Relaxed surfaces of Ni9Pt (P4/mmm)

Miller indices refer to the conventional cell with roughly a = 2.5 Å, c = 34.7 Å. A slab's termination, or an adsorbate's site, needn't be the most stable one. Unless it was free, the lattice is the bulk crystal's, which may come from another functional.

A (001) slab with Ni7Pt beyond the crystal's formula (Ni70Pt8, net moment 55.4 μB), relaxed in r2SCAN:
78
Lattice="2.5455 0 0 0 5.091 0 0 0 79.1014" pbc="T T F"
Pt 0.001 3.818 6.847
Pt 1.274 1.273 7.07
Ni 0.001 0.019 8.991
Ni 0.001 2.527 8.991
Ni 1.273 3.818 10.64
Ni 1.273 1.273 10.699
Ni 0.001 2.555 12.344
Ni 0.001 5.081 12.344
Ni 1.273 1.273 14.007
Ni 1.273 3.818 14.014
Ni 0.001 0.002 15.678
Ni 0.001 2.544 15.678
Ni 1.273 1.273 17.347
Ni 1.273 3.818 17.346
Ni 0.001 0 19.014
Ni 0.001 2.546 19.014
Ni 1.273 1.273 20.682
Ni 1.273 3.818 20.682
Ni 0.001 0 22.35
Ni 0.001 2.545 22.35
Ni 1.273 1.273 24.018
Ni 1.273 3.818 24.018
Ni 0 0 25.686
Ni 0 2.545 25.686
Ni 1.273 1.273 27.353
Ni 1.273 3.818 27.354
Ni 0 0 29.021
Ni 0 2.545 29.021
Ni 1.273 1.273 30.688
Ni 1.273 3.818 30.69
Ni 0 0.001 32.357
Ni 0 2.545 32.357
Ni 1.273 1.273 34.024
Ni 1.273 3.818 34.03
Ni 0 2.555 35.698
Ni 0 5.081 35.698
Pt 1.272 1.273 37.582
Pt 1.273 3.818 37.667
Ni 0 0 39.551
Ni 0 2.545 39.551
Pt 1.272 1.273 41.434
Pt 1.273 3.818 41.519
Ni 0 0.01 43.403
Ni 0 2.536 43.403
Ni 1.273 1.273 45.071
Ni 1.273 3.818 45.077
Ni 0 2.546 46.744
Ni 0 5.09 46.744
Ni 1.272 1.273 48.411
Ni 1.273 3.818 48.414
Ni 2.545 0 50.08
Ni 2.545 2.546 50.08
Ni 1.272 1.273 51.747
Ni 1.272 3.818 51.748
Ni 2.545 0 53.416
Ni 2.545 2.546 53.416
Ni 1.272 1.273 55.083
Ni 1.272 3.818 55.083
Ni 2.545 0 56.751
Ni 2.545 2.545 56.751
Ni 1.272 1.273 58.419
Ni 1.272 3.818 58.419
Ni 2.545 0 60.087
Ni 2.545 2.545 60.087
Ni 1.272 1.273 61.756
Ni 1.272 3.818 61.754
Ni 2.545 2.547 63.423
Ni 2.545 5.089 63.423
Ni 1.272 1.273 65.088
Ni 1.272 3.818 65.094
Ni 2.545 0.01 66.757
Ni 2.545 2.536 66.757
Ni 1.272 3.818 68.402
Ni 1.272 1.273 68.461
Ni 2.545 2.564 70.11
Ni 2.545 5.072 70.11
Pt 1.272 3.818 72.032
Pt 2.544 1.273 72.254

A (001) slab with Ni2 beyond the crystal's formula (Ni56Pt6, net moment 44.2 μB), relaxed in r2SCAN:
62
Lattice="3.5999 0 0 0 3.5999 0 0 0 65.2442" pbc="T T F"
Pt 1.8 0 6.947
Ni 0 1.8 7.047
Ni 0 0 8.741
Ni 1.8 1.8 8.741
Ni 1.8 0 10.418
Ni 0 1.8 10.422
Ni 0 0 12.093
Ni 1.8 1.8 12.093
Ni 1.8 0 13.761
Ni 0 1.8 13.759
Ni 0 0 15.428
Ni 1.8 1.8 15.428
Ni 1.8 0 17.097
Ni 0 1.8 17.097
Ni 0 0 18.765
Ni 1.8 1.8 18.765
Ni 1.8 0 20.435
Ni 0 1.8 20.434
Ni 0 0 22.103
Ni 1.8 1.8 22.103
Ni 1.8 0 23.771
Ni 0 1.8 23.771
Ni 0 0 25.441
Ni 1.8 1.8 25.441
Ni 1.8 0 27.111
Ni 0 1.8 27.111
Ni 0 0 28.781
Ni 1.8 1.8 28.781
Pt 1.8 0 30.705
Pt 0 1.8 30.705
Ni 0 0 32.622
Ni 1.8 1.8 32.622
Pt 1.8 0 34.539
Pt 0 1.8 34.539
Ni 0 0 36.463
Ni 1.8 1.8 36.463
Ni 1.8 0 38.133
Ni 0 1.8 38.133
Ni 0 0 39.804
Ni 1.8 1.8 39.804
Ni 1.8 0 41.473
Ni 0 1.8 41.473
Ni 0 0 43.141
Ni 1.8 1.8 43.141
Ni 1.8 0 44.81
Ni 0 1.8 44.81
Ni 0 0 46.479
Ni 1.8 1.8 46.479
Ni 1.8 0 48.147
Ni 0 1.8 48.147
Ni 0 0 49.817
Ni 1.8 1.8 49.817
Ni 1.8 0 51.484
Ni 0 1.8 51.486
Ni 0 0 53.151
Ni 1.8 1.8 53.151
Ni 1.8 0 54.826
Ni 0 1.8 54.822
Ni 0 0 56.504
Ni 1.8 1.8 56.504
Ni 0 1.8 58.198
Pt 1.8 0 58.297

A (001) slab with Ni6 beyond the crystal's formula (Ni60Pt6, net moment 47.3 μB), relaxed in r2SCAN:
66
Lattice="3.5999 0 0 0 3.5999 0 0 0 68.5789" pbc="T T F"
Pt 0 0 6.934
Ni 1.8 1.8 7.034
Ni 1.8 0 8.728
Ni 0 1.8 8.728
Ni 0 0 10.407
Ni 1.8 1.8 10.411
Ni 1.8 0 12.081
Ni 0 1.8 12.081
Ni 0 0 13.749
Ni 1.8 1.8 13.747
Ni 1.8 0 15.416
Ni 0 1.8 15.416
Ni 0 0 17.086
Ni 1.8 1.8 17.086
Ni 1.8 0 18.754
Ni 0 1.8 18.754
Ni 0 0 20.424
Ni 1.8 1.8 20.424
Ni 1.8 0 22.094
Ni 0 1.8 22.094
Ni 0 0 23.763
Ni 1.8 1.8 23.763
Ni 1.8 0 25.432
Ni 0 1.8 25.432
Ni 0 0 27.103
Ni 1.8 1.8 27.103
Ni 1.8 0 28.774
Ni 0 1.8 28.774
Ni 0 0 30.446
Ni 1.8 1.8 30.446
Pt 1.8 0 32.371
Pt 0 1.8 32.371
Ni 0 0 34.289
Ni 1.8 1.8 34.289
Pt 1.8 0 36.208
Pt 0 1.8 36.208
Ni 0 0 38.133
Ni 1.8 1.8 38.133
Ni 1.8 0 39.805
Ni 0 1.8 39.805
Ni 0 0 41.476
Ni 1.8 1.8 41.476
Ni 1.8 0 43.146
Ni 0 1.8 43.146
Ni 0 0 44.815
Ni 1.8 1.8 44.816
Ni 1.8 0 46.485
Ni 0 1.8 46.485
Ni 0 0 48.155
Ni 1.8 1.8 48.155
Ni 1.8 0 49.825
Ni 0 1.8 49.825
Ni 0 0 51.493
Ni 1.8 1.8 51.493
Ni 1.8 0 53.163
Ni 0 1.8 53.163
Ni 0 0 54.83
Ni 1.8 1.8 54.832
Ni 1.8 0 56.497
Ni 0 1.8 56.497
Ni 0 0 58.172
Ni 1.8 1.8 58.168
Ni 1.8 0 59.851
Ni 0 1.8 59.851
Ni 1.8 1.8 61.545
Pt 0 0 61.645

A (001) slab with Ni6Pt4 beyond the crystal's formula (Ni42Pt8, net moment 34.7 μB), relaxed in r2SCAN:
50
Lattice="2.5455 0 0 0 5.091 0 0 0 55.2431" pbc="T T F"
Pt 1.284 0 6.6
Pt 0.011 2.545 6.822
Ni 1.282 1.292 8.744
Ni 1.282 3.799 8.744
Ni 0.009 0 10.394
Ni 0.009 2.545 10.452
Ni 1.281 1.263 12.098
Ni 1.281 3.828 12.098
Ni 0.008 0 13.767
Ni 0.008 2.545 13.761
Ni 1.28 1.274 15.433
Ni 1.28 3.817 15.433
Ni 0.006 0 17.1
Ni 0.006 2.545 17.102
Ni 1.278 1.273 18.769
Ni 1.278 3.818 18.769
Ni 0.005 0 20.438
Ni 0.005 2.545 20.439
Ni 1.276 1.273 22.109
Ni 1.276 3.818 22.109
Ni 0.003 0 23.78
Ni 0.003 2.545 23.78
Pt 1.274 1.273 25.704
Pt 1.274 3.818 25.704
Ni 0 0 27.621
Ni 0 2.545 27.622
Pt 1.271 1.273 29.539
Pt 1.271 3.818 29.539
Ni 2.543 0 31.463
Ni 2.543 2.545 31.463
Ni 1.269 1.273 33.134
Ni 1.269 3.818 33.134
Ni 2.541 0 34.805
Ni 2.541 2.545 34.805
Ni 1.267 1.273 36.474
Ni 1.267 3.818 36.474
Ni 2.539 0 38.141
Ni 2.539 2.545 38.143
Ni 1.266 1.271 39.81
Ni 1.266 3.82 39.81
Ni 2.538 0 41.482
Ni 2.538 2.545 41.476
Ni 1.265 1.282 43.145
Ni 1.265 3.809 43.145
Ni 2.537 0 44.791
Ni 2.537 2.545 44.849
Ni 1.263 1.254 46.499
Ni 1.263 3.837 46.499
Pt 2.535 0 48.421
Pt 1.261 2.545 48.643

A (001) slab with Ni2Pt4 beyond the crystal's formula (Ni38Pt8, net moment 31.8 μB), relaxed in r2SCAN:
46
Lattice="2.5455 0 0 0 5.091 0 0 0 52.4072" pbc="T T F"
Pt 2.543 3.818 6.859
Pt 1.272 1.273 7.077
Ni 0 0.026 8.996
Ni 0 2.519 8.996
Pt 1.272 3.818 10.847
Pt 1.274 1.273 11.004
Ni 0.001 2.569 12.86
Ni 0.001 5.068 12.86
Ni 1.274 1.273 14.528
Ni 1.274 3.818 14.533
Ni 0.001 0.003 16.199
Ni 0.001 2.543 16.199
Ni 1.274 1.273 17.87
Ni 1.274 3.818 17.865
Ni 0.001 0 19.534
Ni 0.001 2.546 19.534
Ni 1.274 1.273 21.202
Ni 1.274 3.818 21.201
Ni 0.001 0 22.869
Ni 0.001 2.545 22.869
Ni 1.273 1.273 24.537
Ni 1.273 3.818 24.536
Ni 0 0 26.204
Ni 0 2.546 26.204
Ni 1.272 1.273 27.87
Ni 1.272 3.818 27.871
Ni 2.545 0 29.538
Ni 2.545 2.545 29.538
Ni 1.272 1.273 31.206
Ni 1.272 3.818 31.206
Ni 2.544 0 32.873
Ni 2.544 2.546 32.873
Ni 1.271 1.273 34.538
Ni 1.272 3.818 34.542
Ni 2.544 0.003 36.209
Ni 2.544 2.543 36.209
Ni 1.271 1.273 37.879
Ni 1.271 3.818 37.874
Ni 2.544 2.569 39.547
Ni 2.544 5.068 39.547
Pt 1.272 1.273 41.403
Pt 1.273 3.818 41.56
Ni 0 0.026 43.411
Ni 0 2.519 43.411
Pt 1.274 1.273 45.331
Pt 0.003 3.818 45.549

A (001) slab with Ni7Pt5 beyond the crystal's formula (Ni34Pt8, net moment 28.7 μB), relaxed in r2SCAN:
42
Lattice="2.5455 0 0 0 5.091 0 0 0 48.5762" pbc="T T F"
Pt 1.212 0 6.604
Pt 2.485 2.545 6.826
Ni 1.212 1.291 8.747
Ni 1.212 3.799 8.747
Ni 2.485 0 10.397
Ni 2.485 2.545 10.455
Ni 1.212 1.263 12.101
Ni 1.212 3.828 12.101
Ni 2.485 0 13.77
Ni 2.485 2.545 13.764
Ni 1.212 1.274 15.435
Ni 1.212 3.817 15.435
Ni 2.485 0 17.104
Ni 2.485 2.545 17.105
Ni 1.212 1.273 18.775
Ni 1.212 3.818 18.775
Ni 2.485 0 20.446
Ni 2.485 2.545 20.446
Pt 1.212 1.273 22.37
Pt 1.212 3.818 22.37
Ni 2.485 0 24.288
Ni 2.485 2.545 24.288
Pt 1.212 1.273 26.206
Pt 1.212 3.818 26.206
Ni 2.485 0 28.13
Ni 2.485 2.545 28.131
Ni 1.212 1.273 29.801
Ni 1.212 3.818 29.801
Ni 2.485 0 31.471
Ni 2.485 2.545 31.473
Ni 1.212 1.271 33.141
Ni 1.212 3.82 33.141
Ni 2.485 0 34.812
Ni 2.485 2.545 34.806
Ni 1.212 1.282 36.476
Ni 1.212 3.809 36.476
Ni 2.485 0 38.121
Ni 2.485 2.545 38.18
Ni 1.212 1.254 39.829
Ni 1.212 3.837 39.829
Pt 2.485 0 41.751
Pt 1.212 2.545 41.973
